Relaxed structures from a DFT study of an O vacancy holding one H in amorphous In-Ga-Zn oxide (In:Ga:Zn = 1:3:2)

They can include metastable forms and reference structures, such as a clean host or a free molecule. Learned potentials proposed many of the starting structures, and made any amorphous part.

A periodic cell (Ga36HIn12O95Zn24, charge +1), relaxed in r2SCAN:
168
Lattice="12.777 0 0 0 12.777 0 0 0 12.777" pbc="T T T"
O 10.203 9.06 0.042
O 10.46 1.222 0.24
Ga 6.772 2.505 0.298
O 2.776 7.191 0.295
O 0.503 9.485 0.319
O 8.793 11.305 0.335
O 0.614 12.643 0.409
Ga 2.428 5.23 0.806
O 5.151 8.376 0.752
O 3.61 0.93 1.07
O 1.419 3.114 1.1
O 3.14 10.14 1.084
Zn 1.308 10.987 1.212
Ga 7.434 12.231 1.238
O 9.748 6.344 1.33
O 5.792 11.457 1.3
Zn 8.228 5.105 1.369
Zn 1.681 1.06 1.518
In 11.733 5.815 1.503
Ga 6.788 7.858 1.591
Ga 3.49 8.433 1.62
O 6.59 6.013 1.667
O 3.81 4.664 1.84
Zn 11.429 0.553 1.876
Zn 4.197 2.723 1.915
O 1.021 5.784 1.919
In 9.791 9.95 1.933
O 6.173 2.504 2.032
O 11.34 11.412 2.216
In 4.03 11.921 2.333
O 8.052 8.948 2.523
O 11.506 3.997 2.623
Ga 0.448 3.345 2.679
O 8.598 3.785 2.706
O 0.251 1.492 2.865
O 8.077 11.94 2.925
O 1.939 12.064 2.855
In 5.016 5.877 3.142
O 3.303 7.466 3.134
O 10.193 1.253 3.225
O 11.258 8.978 3.235
Ga 10.116 3.026 3.361
Ga 7.046 3.189 3.504
O 6.024 7.815 3.53
O 3.378 2.34 3.693
O 3.827 10.317 3.741
O 5.254 0.02 3.842
Ga 11.863 10.658 3.817
In 1.537 6.392 3.963
O 12.14 6.444 4.071
Ga 6.696 11.762 4.129
O 1.102 4.143 4.189
O 5.975 4.435 4.295
Zn 9.354 12.772 4.324
Zn 1.043 0.776 4.428
Zn 4.524 8.714 4.393
Ga 7.566 8.658 4.373
Ga 2.369 11.055 4.542
Ga 2.86 3.76 4.684
Ga 10.847 7.888 4.699
O 0.657 10.352 4.678
O 7.775 2.287 4.934
O 3.48 5.473 4.875
Zn 4.236 1.171 4.996
O 9.279 9.023 4.989
O 10.382 3.559 5.149
O 6.588 10.17 5.098
O 10.721 11.53 5.058
Ga 11.5 5.086 5.219
O 2.549 0.041 5.431
O 10.093 6.316 5.425
O 7.728 12.484 5.55
O 1.598 7.307 5.844
O 12.653 1.339 5.944
O 7.356 7.453 5.956
Ga 8.862 3.238 6.148
Zn 6.067 4.492 6.195
O 4.546 8.135 6.234
Zn 0.785 9.034 6.178
Ga 10.11 10.22 6.238
O 5.383 2.219 6.31
O 11.462 8.822 6.318
O 2.484 3.173 6.396
O 2.7 10.44 6.35
Ga 6.981 1.206 6.5
Ga 0.686 2.845 6.685
O 12.476 4.438 6.678
O 7.979 4.74 6.699
Ga 8.747 6.424 6.651
Ga 7.02 11.055 6.818
In 3.266 6.456 6.876
Ga 6.168 8.1 7.139
Ga 11.925 0.253 7.282
Ga 2.412 12.13 7.26
O 8.431 1.953 7.402
O 8.654 10.442 7.397
Zn 3.96 2.638 7.541
Ga 3.821 9.54 7.512
O 5.053 5.375 7.588
O 6.324 12.576 7.667
O 5.8 9.871 7.782
O 11.065 11.39 7.803
O 0.687 12.144 7.87
O 3.264 0.809 8.11
O 9.539 7.116 8.119
O 0.741 9.202 8.137
Zn 11.234 8.027 8.186
Zn 0.284 5.149 8.344
O 3.201 8.078 8.418
O 10.985 1.336 8.459
O 0.779 2.441 8.491
O 2.083 5.798 8.632
O 3.446 11.033 8.698
Ga 12.624 10.669 8.777
Zn 4.783 12.488 8.797
O 6.435 7.59 8.881
Ga 1.461 7.682 9.049
Zn 9.068 1.563 9.164
Ga 5.809 5.872 9.239
O 12.449 6.853 9.177
In 9.505 10.824 9.292
O 3.877 3.206 9.441
Zn 2.275 1.784 9.487
Ga 11.917 2.491 9.489
Zn 8.439 7.283 9.687
O 11.232 9.552 9.657
O 7.49 5.398 9.816
Zn 6.224 9.458 9.8
O 7.1 2.522 10.038
O 12.428 4.201 10.003
Zn 3.036 4.958 10.14
O 8.307 9.292 10.079
O 8.819 12.66 10.307
Ga 5.327 2.561 10.382
O 9.815 3.039 10.361
O 5.127 0.664 10.468
In 2.639 10.289 10.489
O 0.665 11.203 10.464
Ga 8.167 3.932 10.589
O 4.66 5.867 10.659
O 1.572 8.453 10.748
Zn 6.92 0.006 10.924
In 11.533 5.854 10.882
O 4.462 9.128 10.864
O 12.729 1.633 10.974
O 9.646 6.551 11.091
H 2.591 1.53 11.162
O 6.527 10.904 11.226
O 11.106 11.739 11.451
Ga 12.741 12.637 11.507
In 11.793 9.728 11.678
O 2.019 4.799 11.809
Zn 4.45 7.393 11.754
O 3.464 11.739 11.77
Zn 8.078 9.819 11.946
Ga 3.868 0.753 11.986
In 0.498 3.399 12.013
Ga 9.626 12.677 12.082
O 5.098 2.562 12.225
Zn 10.093 2.989 12.402
O 8.11 3.733 12.533
O 12.364 6.955 12.458
Ga 1.162 7.874 12.457
In 4.944 10.366 12.516
O 11.486 4.349 12.588
O 7.498 0.809 12.738
Ga 9.373 7.411 12.67
O 7.651 8.061 12.681

A periodic cell (Ga36HIn12O95Zn24, charge +1), relaxed in HSE06:
168
Lattice="12.777 0 0 0 12.777 0 0 0 12.777" pbc="T T T"
O 10.227 9.056 0.062
O 10.43 1.216 0.258
Ga 6.756 2.506 0.317
O 2.763 7.186 0.28
O 0.489 9.474 0.294
O 8.79 11.304 0.33
O 0.649 12.627 0.393
O 5.156 8.366 0.737
Ga 2.424 5.239 0.799
O 3.619 0.909 1.063
O 1.402 3.083 1.113
O 3.144 10.111 1.062
Zn 1.322 10.97 1.182
Ga 7.418 12.213 1.232
O 9.773 6.327 1.311
O 5.788 11.419 1.281
Zn 8.233 5.106 1.378
Zn 1.683 1.029 1.542
In 11.744 5.771 1.477
Ga 6.795 7.866 1.584
Ga 3.497 8.413 1.601
O 6.598 6.028 1.659
O 3.812 4.667 1.813
Zn 11.384 0.555 1.905
Zn 4.188 2.715 1.908
O 1.02 5.77 1.92
In 9.783 9.939 1.928
O 6.169 2.555 2.053
O 11.302 11.408 2.228
In 4.025 11.873 2.305
O 8.052 8.949 2.529
O 11.508 3.981 2.627
Ga 0.444 3.318 2.689
O 8.596 3.808 2.737
O 1.954 12.04 2.823
O 0.237 1.468 2.881
O 8.053 11.941 2.918
In 5.009 5.876 3.094
O 3.312 7.432 3.103
O 11.226 8.976 3.244
O 10.176 1.271 3.259
Ga 10.107 3.041 3.387
Ga 7.04 3.223 3.531
O 6.02 7.811 3.524
O 3.384 2.353 3.688
O 3.791 10.281 3.724
Ga 11.835 10.648 3.819
O 5.228 12.735 3.801
In 1.542 6.367 3.959
O 12.159 6.43 4.093
Ga 6.683 11.746 4.124
O 1.104 4.127 4.187
O 6.002 4.515 4.301
Zn 9.328 12.764 4.321
Ga 7.549 8.637 4.372
Zn 4.503 8.688 4.381
Zn 0.986 0.77 4.465
Ga 2.351 11.053 4.519
Ga 2.859 3.75 4.695
Ga 10.866 7.865 4.696
O 0.635 10.375 4.666
Zn 4.213 1.117 4.947
O 3.463 5.467 4.881
O 7.759 2.325 4.957
O 9.253 8.93 5.025
O 10.665 11.488 5.04
O 6.609 10.162 5.101
O 10.379 3.567 5.17
Ga 11.517 5.075 5.237
O 2.507 0.021 5.413
O 10.126 6.31 5.444
O 7.691 12.49 5.543
O 1.616 7.328 5.808
O 12.633 1.347 5.985
O 7.312 7.384 5.965
Zn 6.189 4.873 6.138
Ga 8.848 3.253 6.166
O 4.542 8.146 6.231
Zn 0.786 9.044 6.164
Ga 10.085 10.177 6.214
O 5.332 2.036 6.28
O 11.462 8.828 6.296
O 2.685 10.44 6.339
O 2.485 3.151 6.397
Ga 6.972 1.196 6.518
Ga 0.695 2.843 6.707
O 12.498 4.436 6.689
O 8.047 4.788 6.742
Ga 8.797 6.481 6.664
Ga 7.029 11.054 6.822
In 3.25 6.481 6.867
Ga 6.152 8.092 7.15
Ga 2.402 12.123 7.248
Ga 11.924 0.267 7.329
O 8.422 1.96 7.407
O 8.665 10.443 7.387
Zn 3.99 2.596 7.503
Ga 3.817 9.548 7.493
O 5.088 5.5 7.573
O 6.393 12.551 7.736
O 5.795 9.869 7.765
O 11.067 11.41 7.823
O 0.687 12.142 7.872
O 3.264 0.782 8.101
O 9.557 7.201 8.119
O 0.687 9.184 8.131
Zn 11.28 8.062 8.202
Zn 0.292 5.151 8.36
O 3.175 8.097 8.39
O 10.988 1.357 8.489
O 0.793 2.439 8.508
O 2.092 5.809 8.624
O 3.446 11.025 8.685
Ga 12.624 10.679 8.785
Zn 4.794 12.486 8.783
O 6.458 7.623 8.895
Ga 1.458 7.688 9.047
Zn 9.062 1.591 9.178
O 12.458 6.848 9.195
Ga 5.825 5.913 9.255
In 9.509 10.842 9.273
O 3.903 3.199 9.409
Zn 2.312 1.78 9.472
Ga 11.945 2.491 9.505
Zn 8.463 7.31 9.693
O 11.235 9.584 9.679
O 7.491 5.423 9.842
Zn 6.23 9.478 9.788
O 7.086 2.543 10.04
O 12.423 4.201 10.008
Zn 3.045 4.944 10.13
O 8.326 9.329 10.079
O 8.833 12.659 10.32
Ga 5.322 2.55 10.389
O 9.786 3.067 10.376
O 5.125 0.659 10.473
In 2.648 10.296 10.474
O 0.683 11.215 10.453
Ga 8.142 3.944 10.609
O 4.655 5.876 10.645
O 1.596 8.46 10.737
Zn 6.925 0.002 10.934
In 11.537 5.844 10.886
O 4.458 9.131 10.853
O 12.726 1.641 10.999
O 9.677 6.58 11.091
H 2.593 1.528 11.163
O 6.518 10.9 11.224
O 11.132 11.755 11.469
Ga 12.769 12.641 11.505
Zn 4.435 7.398 11.74
In 11.778 9.758 11.686
O 2.033 4.762 11.813
O 3.469 11.725 11.761
Zn 8.072 9.826 11.94
Ga 3.871 0.738 11.988
In 0.505 3.389 12.034
Ga 9.639 12.665 12.085
O 5.096 2.559 12.226
Zn 10.08 2.977 12.391
Ga 1.155 7.876 12.432
O 8.091 3.73 12.547
O 12.394 6.911 12.454
In 4.939 10.353 12.498
O 11.493 4.326 12.582
Ga 9.395 7.417 12.676
O 7.679 8.071 12.692
O 7.458 0.806 12.759

A periodic cell (Ga36HIn12O95Zn24, net moment 1 μB), relaxed in r2SCAN:
168
Lattice="12.777 0 0 0 12.777 0 0 0 12.777" pbc="T T T"
O 7.503 0.812 0.043
O 10.194 9.049 0.058
O 10.513 1.172 0.25
Ga 6.854 2.546 0.35
O 0.514 9.455 0.334
O 0.725 12.612 0.345
O 2.764 7.232 0.359
O 8.781 11.286 0.362
Ga 2.42 5.279 0.819
O 5.145 8.376 0.781
O 3.642 0.91 0.969
O 1.424 3.082 1.057
O 3.15 10.17 1.091
Zn 1.309 10.972 1.204
O 9.749 6.334 1.326
O 5.798 11.391 1.3
Ga 7.416 12.216 1.274
Zn 8.239 5.102 1.403
Zn 1.702 1.068 1.48
In 11.723 5.789 1.52
Ga 6.786 7.853 1.609
O 6.592 6.005 1.67
Ga 3.489 8.471 1.662
Zn 4.211 2.712 1.825
O 3.79 4.654 1.827
Zn 11.396 0.537 1.921
In 9.741 9.94 1.941
O 1.004 5.732 1.957
O 6.178 2.5 2.065
O 11.335 11.39 2.203
In 4.027 11.906 2.301
Ga 0.438 3.316 2.634
O 11.479 3.954 2.635
O 8.031 8.909 2.585
O 0.227 1.459 2.809
O 8.573 3.806 2.777
O 1.942 12.081 2.869
O 8.063 11.875 2.954
In 4.976 5.87 3.103
O 3.283 7.448 3.144
O 10.132 1.227 3.246
O 11.191 8.972 3.253
Ga 10.084 3 3.399
Ga 7.014 3.174 3.549
O 3.397 2.318 3.641
O 5.998 7.766 3.563
O 3.79 10.287 3.725
Ga 11.823 10.645 3.816
O 5.251 12.739 3.803
In 1.506 6.339 3.971
O 12.093 6.408 4.026
O 1.087 4.035 4.193
Ga 6.673 11.698 4.159
O 5.943 4.457 4.302
Zn 1.01 0.707 4.375
Ga 7.511 8.59 4.446
Zn 4.516 8.71 4.406
Zn 9.29 12.756 4.364
Ga 2.355 11.043 4.553
Ga 2.864 3.691 4.694
Ga 10.815 7.867 4.703
O 0.626 10.361 4.663
Zn 4.202 1.102 4.948
O 3.414 5.437 4.874
O 7.73 2.249 4.958
O 10.645 11.476 5.036
O 9.216 8.929 5.079
O 6.53 10.114 5.129
O 10.339 3.521 5.19
Ga 11.45 5.064 5.196
O 10.064 6.297 5.417
O 2.526 0.025 5.457
O 7.676 12.42 5.589
O 1.516 7.3 5.822
O 12.604 1.28 5.865
O 7.263 7.336 6.022
Zn 6.2 4.92 6.091
Ga 8.797 3.186 6.181
O 4.464 8.13 6.222
Zn 0.759 9.05 6.177
O 5.277 1.956 6.316
O 11.444 8.793 6.308
Ga 10.085 10.189 6.261
O 2.481 3.118 6.42
O 2.645 10.421 6.355
Ga 6.908 1.106 6.54
Ga 0.632 2.834 6.553
O 12.495 4.473 6.606
O 8.023 4.744 6.742
Ga 8.77 6.45 6.687
In 3.172 6.473 6.845
Ga 6.946 10.911 6.885
Ga 11.923 0.264 7.299
Ga 5.991 7.746 7.289
Ga 2.407 12.148 7.292
O 8.327 1.92 7.439
O 8.633 10.411 7.419
O 5.188 5.811 7.458
Ga 3.831 9.532 7.475
Zn 4 2.603 7.61
O 5.783 9.674 7.825
O 11.062 11.341 7.781
O 6.293 12.45 7.751
O 0.673 12.137 7.887
O 0.675 9.146 8.14
O 9.549 7.099 8.168
Zn 11.249 8.009 8.206
O 3.161 0.87 8.26
O 0.498 2.391 8.328
Zn 0.292 5.054 8.338
O 3.142 8.118 8.431
O 10.874 1.229 8.47
O 2.097 5.743 8.605
O 3.462 11.056 8.648
Ga 12.595 10.64 8.769
Zn 4.749 12.548 8.89
Ga 1.428 7.615 9.048
O 4.729 3.641 9.143
O 6.459 7.419 9.066
Zn 8.99 1.421 9.174
O 12.445 6.782 9.168
Ga 5.742 5.598 9.321
In 9.483 10.764 9.305
Zn 1.929 1.789 9.462
Ga 11.732 2.482 9.498
Zn 8.379 7.175 9.713
O 11.213 9.518 9.679
Zn 6.237 9.361 9.813
O 7.459 5.147 9.852
O 12.419 4.165 9.997
O 8.293 9.242 10.112
O 7.301 2.209 10.236
Zn 3.011 4.822 10.172
H 2.424 3.102 10.326
Ga 5.49 2.61 10.447
O 9.944 2.94 10.377
In 2.639 10.159 10.379
O 0.672 11.123 10.433
O 8.842 12.555 10.364
O 5.037 0.765 10.568
Ga 8.261 3.769 10.654
O 4.546 5.867 10.683
O 1.546 8.374 10.748
O 0.062 1.57 10.845
In 11.551 5.824 10.907
O 4.473 9.083 10.866
Zn 6.91 0.069 10.994
O 9.636 6.5 11.099
O 6.507 10.939 11.201
O 11.162 11.707 11.5
Ga 0.026 12.588 11.467
In 11.799 9.688 11.698
O 3.409 11.611 11.66
Ga 3.557 0.64 11.849
O 1.902 5.008 11.849
Zn 4.432 7.368 11.782
In 0.608 3.381 11.91
Zn 8.039 9.831 11.947
Ga 9.665 12.622 12.106
O 5.328 2.971 12.222
Zn 10.207 2.964 12.487
O 12.309 6.981 12.483
Ga 1.148 7.833 12.469
In 4.937 10.359 12.484
O 8.289 3.694 12.595
O 11.585 4.317 12.597
Ga 9.372 7.403 12.661
O 7.653 8.067 12.708

A periodic cell (Ga36HIn12O95Zn24, net moment 1 μB), relaxed in HSE06:
168
Lattice="12.777 0 0 0 12.777 0 0 0 12.777" pbc="T T T"
O 7.479 0.803 0.053
O 10.226 9.04 0.07
O 10.482 1.161 0.263
O 2.762 7.234 0.341
O 0.51 9.449 0.308
O 0.746 12.597 0.335
Ga 6.845 2.539 0.353
O 8.78 11.278 0.364
Ga 2.415 5.292 0.822
O 5.159 8.371 0.769
O 3.643 0.901 0.973
O 1.4 3.064 1.064
O 3.162 10.144 1.09
Zn 1.334 10.957 1.18
O 9.78 6.317 1.301
O 5.788 11.381 1.287
Ga 7.407 12.2 1.269
Zn 8.251 5.104 1.402
Zn 1.699 1.046 1.494
In 11.741 5.745 1.471
Ga 6.799 7.861 1.605
Ga 3.504 8.447 1.644
O 6.607 6.019 1.668
Zn 4.211 2.714 1.834
O 3.791 4.665 1.813
Zn 11.36 0.533 1.941
In 9.754 9.918 1.933
O 1.002 5.765 1.95
O 6.182 2.534 2.07
O 11.3 11.384 2.224
In 4.027 11.879 2.297
Ga 0.427 3.284 2.64
O 11.48 3.941 2.616
O 8.041 8.919 2.583
O 0.219 1.435 2.826
O 8.575 3.823 2.791
O 1.959 12.066 2.851
O 8.036 11.897 2.953
In 4.984 5.872 3.071
O 3.305 7.421 3.121
O 10.126 1.247 3.273
O 11.18 8.965 3.265
Ga 10.08 3.018 3.412
O 3.406 2.341 3.648
Ga 7.011 3.207 3.556
O 6.007 7.773 3.555
O 3.775 10.269 3.724
Ga 11.804 10.634 3.827
O 5.226 12.712 3.798
In 1.507 6.328 3.971
O 12.112 6.401 4.072
O 1.084 4.041 4.171
Ga 6.664 11.71 4.164
O 5.955 4.509 4.296
Zn 0.973 0.692 4.405
Ga 7.508 8.595 4.439
Zn 4.504 8.688 4.396
Zn 9.281 12.749 4.357
Ga 2.35 11.043 4.543
Ga 2.845 3.695 4.703
Ga 10.828 7.851 4.709
O 0.615 10.386 4.662
Zn 4.186 1.093 4.931
O 3.392 5.434 4.892
O 7.709 2.288 4.97
O 10.615 11.452 5.033
O 9.206 8.883 5.099
O 6.552 10.125 5.13
O 10.336 3.535 5.198
Ga 11.459 5.064 5.223
O 2.504 0.016 5.449
O 10.077 6.294 5.434
O 7.661 12.439 5.585
O 1.546 7.324 5.793
O 12.583 1.277 5.894
O 7.245 7.31 6.024
Zn 6.254 5.047 6.061
Ga 8.786 3.205 6.186
O 4.47 8.14 6.223
Zn 0.759 9.055 6.168
O 5.26 1.909 6.317
O 11.441 8.801 6.299
Ga 10.068 10.168 6.25
O 2.461 3.092 6.414
O 2.644 10.429 6.352
Ga 6.905 1.115 6.546
Ga 0.623 2.818 6.583
O 12.504 4.458 6.621
Ga 8.785 6.476 6.69
O 8.046 4.769 6.755
In 3.175 6.49 6.837
Ga 6.95 10.922 6.884
Ga 11.919 0.268 7.334
Ga 5.989 7.763 7.297
Ga 2.397 12.143 7.285
O 8.324 1.931 7.434
O 8.637 10.427 7.414
O 5.188 5.834 7.468
Ga 3.828 9.538 7.467
Zn 3.998 2.593 7.598
O 5.782 9.682 7.818
O 11.063 11.347 7.796
O 6.309 12.449 7.763
O 0.671 12.132 7.886
O 0.646 9.136 8.136
O 3.156 0.855 8.249
O 9.554 7.145 8.159
Zn 11.272 8.025 8.214
O 0.489 2.364 8.348
Zn 0.303 5.058 8.348
O 3.13 8.125 8.406
O 10.868 1.235 8.491
O 2.104 5.756 8.595
O 3.455 11.049 8.646
Ga 12.596 10.643 8.773
Zn 4.744 12.548 8.878
Ga 1.431 7.621 9.043
O 6.476 7.437 9.065
Zn 8.982 1.432 9.177
O 4.696 3.62 9.151
O 12.453 6.782 9.175
Ga 5.758 5.624 9.317
In 9.488 10.772 9.292
Zn 1.933 1.768 9.462
Ga 11.727 2.48 9.518
Zn 8.399 7.199 9.71
O 11.215 9.54 9.694
Zn 6.24 9.375 9.808
O 7.458 5.149 9.856
O 12.413 4.164 9.992
O 8.305 9.268 10.109
O 7.291 2.214 10.233
Zn 3.029 4.821 10.16
Ga 5.479 2.599 10.444
O 9.93 2.952 10.379
H 2.402 3.072 10.367
In 2.643 10.171 10.379
O 0.68 11.135 10.426
O 8.85 12.545 10.37
O 5.035 0.753 10.569
Ga 8.243 3.768 10.66
O 4.56 5.871 10.67
O 1.57 8.382 10.736
O 0.038 1.578 10.873
In 11.556 5.817 10.896
O 4.47 9.091 10.86
Zn 6.911 0.062 11.005
O 9.66 6.516 11.091
O 6.5 10.931 11.21
O 11.177 11.716 11.514
Ga 0.037 12.592 11.469
In 11.794 9.712 11.698
O 3.412 11.598 11.669
Zn 4.426 7.373 11.762
Ga 3.571 0.625 11.864
In 0.626 3.377 11.909
O 1.924 4.982 11.855
Zn 8.035 9.833 11.944
Ga 9.669 12.607 12.108
O 5.328 2.955 12.216
Ga 1.149 7.835 12.447
Zn 10.202 2.949 12.47
O 12.336 6.947 12.463
In 4.933 10.348 12.481
O 8.278 3.685 12.595
O 11.595 4.295 12.575
Ga 9.397 7.404 12.658
O 7.685 8.073 12.718

A periodic cell (Ga36HIn12O95Zn24, charge -1), relaxed in r2SCAN:
168
Lattice="12.777 0 0 0 12.777 0 0 0 12.777" pbc="T T T"
O 7.498 0.793 0.047
O 10.214 9.024 0.061
O 10.434 1.144 0.31
Ga 6.861 2.537 0.34
O 2.78 7.218 0.321
O 0.518 9.443 0.335
O 8.77 11.245 0.368
O 0.669 12.603 0.387
Ga 2.408 5.271 0.841
O 5.162 8.371 0.757
O 3.593 0.939 0.901
O 1.41 3.114 1.109
O 3.158 10.156 1.098
Zn 1.338 10.965 1.187
O 9.762 6.325 1.331
O 5.797 11.387 1.316
Ga 7.421 12.197 1.274
Zn 8.244 5.094 1.396
Zn 1.696 1.059 1.498
In 11.732 5.763 1.468
Ga 6.785 7.838 1.611
Ga 3.508 8.447 1.629
O 6.599 5.991 1.7
Zn 4.188 2.71 1.802
O 3.788 4.664 1.842
Zn 11.396 0.51 1.928
O 0.995 5.847 1.934
In 9.768 9.899 1.949
O 6.163 2.485 2.048
O 11.324 11.366 2.222
In 4.037 11.973 2.278
O 11.466 3.943 2.602
O 8.045 8.895 2.579
Ga 0.41 3.287 2.672
O 0.229 1.439 2.846
O 8.568 3.798 2.776
O 1.964 12.093 2.858
O 8.061 11.891 2.957
O 3.292 7.471 3.138
In 4.986 5.863 3.151
O 10.17 1.226 3.279
O 11.235 8.942 3.278
Ga 10.079 3 3.396
Ga 7.002 3.167 3.529
O 6.003 7.778 3.555
O 3.366 2.348 3.655
O 3.847 10.355 3.725
O 5.257 0.031 3.819
Ga 11.839 10.63 3.831
In 1.499 6.382 3.959
O 12.101 6.396 4.11
O 1.058 4.099 4.177
Ga 6.663 11.73 4.152
O 5.917 4.409 4.31
Zn 1.011 0.736 4.432
Ga 7.527 8.603 4.445
Zn 4.531 8.75 4.382
Zn 9.305 12.747 4.368
Ga 2.393 11.081 4.544
Ga 2.807 3.717 4.704
Ga 10.822 7.851 4.744
O 0.658 10.387 4.669
O 7.748 2.238 4.932
O 3.391 5.452 4.866
Zn 4.228 1.191 4.968
O 9.245 8.963 5.049
O 10.669 11.475 5.045
O 6.537 10.134 5.105
O 10.346 3.523 5.188
Ga 11.475 5.043 5.259
O 2.558 0.068 5.454
O 10.074 6.278 5.481
O 7.694 12.433 5.574
O 1.524 7.343 5.809
O 12.624 1.302 5.926
O 7.309 7.414 6.017
Ga 8.808 3.175 6.173
Zn 6.021 4.434 6.213
O 4.477 8.143 6.196
Zn 0.772 9.088 6.183
O 5.35 2.195 6.293
Ga 10.085 10.205 6.266
O 2.705 10.457 6.34
O 11.437 8.803 6.352
Ga 6.913 1.133 6.504
O 2.475 3.158 6.454
Ga 0.676 2.771 6.743
O 12.479 4.382 6.689
O 7.936 4.689 6.708
Ga 8.7 6.382 6.678
In 3.182 6.509 6.824
Ga 6.938 10.915 6.862
Ga 5.985 7.684 7.246
Ga 2.439 12.166 7.29
Ga 11.97 0.302 7.387
O 8.325 1.915 7.431
O 5.175 5.757 7.396
O 8.63 10.441 7.417
Ga 3.87 9.557 7.472
O 6.212 12.479 7.63
Zn 3.976 2.635 7.661
O 5.803 9.676 7.813
O 11.055 11.378 7.832
O 0.694 12.072 7.835
O 0.719 9.184 8.137
O 3.225 0.884 8.201
O 9.502 7.014 8.17
Zn 11.163 7.983 8.215
Zn 0.274 5.142 8.327
O 3.171 8.153 8.422
O 10.842 1.285 8.471
O 0.556 2.125 8.462
O 2.06 5.844 8.564
O 3.478 11.071 8.659
Ga 12.585 10.637 8.77
Zn 4.764 12.562 8.896
O 4.995 3.609 9.043
O 6.418 7.378 9.027
Ga 1.434 7.663 9.025
Zn 8.98 1.446 9.193
O 12.417 6.824 9.172
Ga 5.721 5.517 9.276
In 9.473 10.755 9.317
Ga 11.744 2.476 9.538
Zn 2.094 1.692 9.685
Zn 8.338 7.123 9.716
O 11.204 9.499 9.672
H 2.485 3.355 9.756
Zn 6.225 9.321 9.792
O 7.451 5.17 9.894
O 12.475 4.162 9.952
O 8.284 9.207 10.1
Zn 2.93 4.885 10.159
O 7.381 2.204 10.272
Ga 5.555 2.578 10.435
O 9.967 3.012 10.392
In 2.636 10.182 10.376
O 0.646 11.139 10.439
O 8.83 12.539 10.37
O 5.074 0.752 10.56
O 4.503 5.856 10.62
Ga 8.279 3.802 10.685
O 1.548 8.39 10.742
In 11.548 5.788 10.88
O 4.473 9.088 10.859
Zn 6.894 0.038 11.021
O 12.585 1.61 11.023
O 9.639 6.472 11.098
O 6.512 10.906 11.207
O 11.144 11.685 11.521
Ga 12.776 12.599 11.491
Ga 3.339 0.685 11.7
Zn 4.418 7.36 11.724
In 11.808 9.674 11.688
O 3.394 11.615 11.674
In 0.615 3.343 11.939
O 1.892 4.966 11.874
Zn 8.025 9.795 11.943
Ga 9.644 12.596 12.118
O 5.383 3.03 12.184
O 12.311 6.973 12.438
Zn 10.231 2.924 12.471
Ga 1.151 7.824 12.461
In 4.921 10.377 12.482
O 8.311 3.691 12.621
O 11.59 4.307 12.576
Ga 9.387 7.383 12.655
O 7.666 8.034 12.711
